Relaxed surfaces of ThNbC2 (R-3m)

Miller indices refer to the conventional cell with roughly a = 3.4 Å, c = 17.3 Å. A slab's termination, or an adsorbate's site, needn't be the most stable one. Unless it was free, the lattice is the bulk crystal's, which may come from another functional.

A (10-14) slab (12 C, 6 Nb and 6 Th atoms), relaxed in r2SCAN+rVV10:
24
Lattice="3.3803 0 0 0 7.0255 0 0 0 28.0594" pbc="T T F"
Th 1.69 2.121 7.806
C 0 4.117 7.993
C 0 0.205 8.078
Nb 1.69 5.715 8.231
C 1.69 5.788 10.239
C 1.69 1.888 10.33
Nb 0 0.364 10.403
Th 0 3.774 10.461
C 0 0.369 12.625
Th 1.69 5.435 12.841
Nb 1.69 1.915 12.868
C 0 3.467 13.008
C 1.69 1.932 15.051
Nb 0 3.484 15.191
Th 0 6.99 15.218
C 1.69 5.03 15.434
Th 1.69 1.625 17.598
C 0 3.511 17.729
Nb 1.69 5.035 17.657
C 0 6.637 17.82
Nb 0 6.71 19.829
C 1.69 5.195 19.981
C 1.69 1.282 20.066
Th 0 3.278 20.253
